Relaxed structures from a DFT study of a free-standing (100) film of 6 cation layers cut from antipolar orthorhombic (Pbca) ZrO2; indexed on a 10.1 × 5.3 × 5.1 Å cell, with 1 H2O taken up on each face per 27 Å² cell

They can include metastable forms, forms that only their symmetry keeps from distorting, and reference structures, such as a clean host or a free molecule. Many lattices were held, and may come from another functional. Learned potentials proposed many of the starting structures, and made any amorphous part.

A film (4 H, 26 O and 12 Zr atoms), relaxed in r2SCAN+rVV10:
42
Lattice="5.0853 0 0 0 5.2627 0 0 0 31.4" pbc="T T F"
H 3.491 1.877 6.98
O 3.884 1.585 7.807
H 4.233 0.071 8.023
O 2.127 3.677 8.49
O 4.669 4.538 8.451
Zr 3.729 2.892 9.387
Zr 1.269 5.016 9.633
O 2.529 1.26 10.399
O 5.067 1.415 10.416
O 0.014 3.927 10.884
O 2.56 3.977 10.983
Zr 3.832 0.222 11.833
Zr 1.269 2.443 11.823
O 0.659 0.655 12.767
O 3.184 1.968 12.786
O 0.654 3.291 13.585
O 3.215 4.62 13.604
Zr 3.829 2.822 14.537
Zr 1.29 5.081 14.541
O 5.073 1.257 15.465
O 2.533 1.377 15.472
O 2.55 3.887 15.926
O 0.01 4.007 15.933
Zr 3.793 0.183 16.857
Zr 1.255 2.443 16.862
O 1.869 0.645 17.795
O 4.43 1.973 17.813
O 1.899 3.296 18.612
O 4.424 4.61 18.631
Zr 3.814 2.821 19.576
Zr 1.252 5.043 19.566
O 2.523 1.287 20.415
O 5.069 1.338 20.514
O 0.016 3.849 20.983
O 2.554 4.004 20.999
Zr 3.815 0.248 21.765
Zr 1.355 2.372 22.012
O 0.414 0.726 22.948
O 2.957 1.588 22.908
H 0.851 5.193 23.376
O 1.2 3.679 23.592
H 1.591 3.388 24.42

A film (4 H, 26 O and 12 Zr atoms), relaxed in r2SCAN+rVV10:
42
Lattice="5.0853 0 0 0 5.2627 0 0 0 31.1" pbc="T T F"
H 3.466 1.875 6.991
O 3.86 1.583 7.817
H 4.212 0.069 8.032
O 2.108 3.676 8.497
O 4.65 4.537 8.46
Zr 3.71 2.892 9.396
Zr 1.25 5.015 9.641
O 2.51 1.26 10.409
O 5.047 1.415 10.425
O 5.082 3.928 10.892
O 2.542 3.977 10.991
Zr 3.813 0.222 11.841
Zr 1.25 2.444 11.833
O 0.637 0.657 12.779
O 3.165 1.968 12.797
O 0.634 3.294 13.591
O 3.194 4.621 13.616
Zr 3.809 2.823 14.549
Zr 1.274 5.087 14.55
O 5.059 1.264 15.485
O 2.509 1.386 15.486
O 2.531 3.894 15.945
O 5.08 4.008 15.934
Zr 3.781 0.18 16.876
Zr 1.233 2.452 16.873
O 1.868 0.671 17.832
O 4.421 1.978 17.835
O 1.89 3.306 18.643
O 4.394 4.608 18.61
Zr 3.74 2.802 19.576
Zr 1.266 5.066 19.598
O 5.01 1.29 20.53
O 2.472 1.28 20.562
O 0.012 3.832 20.832
O 2.534 3.993 21.121
Zr 1.176 2.384 21.919
Zr 3.953 0.151 21.981
O 0.388 0.937 22.985
O 2.919 1.732 23.043
H 3.586 2.401 23.341
O 4.693 3.69 23.253
H 4.995 4.012 24.109

A film (4 H, 26 O and 12 Zr atoms), relaxed in r2SCAN+rVV10:
42
Lattice="5.0853 0 0 0 5.2627 0 0 0 30.9" pbc="T T F"
H 4.239 4.618 7.023
O 1.637 0.916 7.242
H 1.704 1.894 7.258
O 4.578 4.358 7.885
O 2.136 3.381 7.995
Zr 1.325 5.034 8.794
Zr 3.712 2.853 9.112
O 5.079 1.379 9.833
O 2.546 1.213 9.91
O 0.017 3.928 10.317
O 2.573 3.964 10.422
Zr 3.859 0.182 11.296
Zr 1.262 2.424 11.262
O 0.656 0.666 12.236
O 3.211 1.977 12.224
O 0.659 3.294 13.025
O 3.215 4.616 13.059
Zr 3.836 2.81 13.985
Zr 1.295 5.075 13.996
O 5.08 1.254 14.924
O 2.539 1.372 14.923
O 2.557 3.881 15.38
O 0.016 4.002 15.383
Zr 3.799 0.178 16.313
Zr 1.262 2.44 16.318
O 1.877 0.643 17.251
O 4.436 1.97 17.271
O 1.906 3.295 18.069
O 4.433 4.607 18.086
Zr 3.821 2.82 19.032
Zr 1.259 5.042 19.023
O 2.53 1.287 19.873
O 5.076 1.337 19.971
O 0.024 3.85 20.439
O 2.562 4.004 20.457
Zr 3.822 0.249 21.223
Zr 1.362 2.373 21.469
O 0.422 0.726 22.404
O 2.964 1.589 22.366
H 0.858 5.194 22.833
O 1.206 3.68 23.049
H 1.598 3.388 23.877
